Relaxed structures from a DFT study of the etch step *AlF + *N + HF(g) + H2O(g) → *AlF-F + *N-H + H2O(g) (HF splitting its H-F bond over AlF and N, with H2O as the proton's relay) on AlN(10-10), with one F on each top Al and one H on each top N

They can include metastable forms, forms that only their symmetry keeps from distorting, and reference structures, such as a clean host or a free molecule. Many lattices were held, and may come from another functional. Learned potentials proposed many of the starting structures, and made any amorphous part.

A slab (48 Al, 13 F, 13 H and 48 N atoms), relaxed in r2SCAN+rVV10 with the first 60 atoms held:
122
Lattice="10.556 0 0 -4.6852 8.7729 0 0 0 27.5" pbc="T T F"
F 1.662 0.183 6
F 4.399 1.645 6
F 7.137 3.107 6
F -0.681 4.57 6
F 2.057 6.031 6
F 4.794 7.494 6
H 8.136 1.237 6.637
H 0.318 2.699 6.636
H 3.056 4.161 6.636
H 5.794 5.623 6.637
H -2.025 7.085 6.637
H 0.713 8.548 6.637
Al 1.38 0.71 7.552
N 8.307 0.917 7.597
Al 4.118 2.172 7.552
N 0.489 2.379 7.597
Al 6.856 3.635 7.552
N 3.227 3.841 7.597
Al -0.963 5.097 7.552
N 5.964 5.304 7.597
Al 1.775 6.559 7.552
N -1.854 6.766 7.597
Al 4.513 8.021 7.552
N 0.884 8.228 7.597
Al 6.636 0.751 8.45
N 3.015 0.944 8.467
Al -1.182 2.213 8.45
N 5.753 2.406 8.467
Al 1.556 3.675 8.45
N -2.065 3.868 8.467
Al 4.294 5.137 8.45
N 0.672 5.33 8.467
Al -3.524 6.599 8.45
N 3.41 6.792 8.467
Al -0.787 8.061 8.45
N -4.408 8.254 8.467
N 6.924 0.213 10.236
N -0.894 1.675 10.236
N 1.843 3.137 10.236
N 4.581 4.599 10.236
N -3.237 6.062 10.236
N -0.499 7.524 10.236
Al 0 0 10.25
Al 2.738 1.462 10.25
Al 5.476 2.924 10.25
Al -2.342 4.386 10.25
Al 0.395 5.848 10.25
Al 3.133 7.311 10.25
Al 5.278 0.001 11.14
Al 8.015 1.463 11.14
Al 0.197 2.925 11.14
Al 2.935 4.387 11.14
Al 5.673 5.849 11.14
Al -2.145 7.311 11.14
N 1.646 0.213 11.15
N 4.383 1.675 11.15
N 7.121 3.137 11.151
N -0.697 4.6 11.15
N 2.041 6.062 11.15
N 4.779 7.524 11.15
Al 1.381 0.726 12.943
N 8.292 0.93 12.919
Al 4.106 2.209 12.937
N 0.488 2.4 12.919
Al 6.833 3.655 12.927
N 3.216 3.885 12.929
Al -0.965 5.127 12.927
N 5.96 5.338 12.949
Al 1.753 6.59 12.937
N -1.878 6.789 12.949
Al 4.501 8.03 12.943
N 0.856 8.262 12.929
Al 6.634 0.746 13.821
N 3.019 0.959 13.829
Al -1.155 2.166 13.79
N 5.746 2.429 13.847
Al 1.564 3.676 13.82
N -2.047 3.835 13.768
N 0.657 5.35 13.847
N 3.396 6.798 13.83
Al 4.301 5.136 13.852
Al -3.503 6.564 13.856
Al -0.787 8.055 13.852
N -4.393 8.229 13.864
Al -2.261 4.233 15.538
Al -0.017 0.033 15.629
N 6.905 0.219 15.585
Al 2.748 1.524 15.604
N -0.898 1.685 15.582
Al 5.46 3.01 15.642
N 1.851 3.159 15.584
N 4.576 4.672 15.638
Al 0.333 5.911 15.643
Al 3.079 7.336 15.605
N -0.556 7.571 15.639
N 7.384 5.936 15.674
N 7.161 3.076 16.443
N -0.668 4.534 16.442
Al 5.278 0.019 16.515
N 1.66 0.281 16.466
Al 8.024 1.41 16.506
N 4.401 1.698 16.473
Al 0.238 2.891 16.505
Al 2.923 4.399 16.515
N 2.013 6.061 16.474
N 4.719 7.549 16.466
H -3.01 5.661 16.655
Al 5.606 5.917 16.773
Al -2.16 7.413 16.779
H 1.406 0.638 17.399
H 4.224 2.015 17.435
H 6.985 3.413 17.398
H -0.849 4.865 17.398
H 1.849 6.385 17.436
H 4.563 7.956 17.4
F -3.713 6.965 17.799
F 5.707 4.805 18.039
F -1.288 6.706 18.04
F 8.349 0.911 18.06
F 0.472 2.344 18.059
F 3.072 3.849 18.077
F 0.966 8.364 18.078
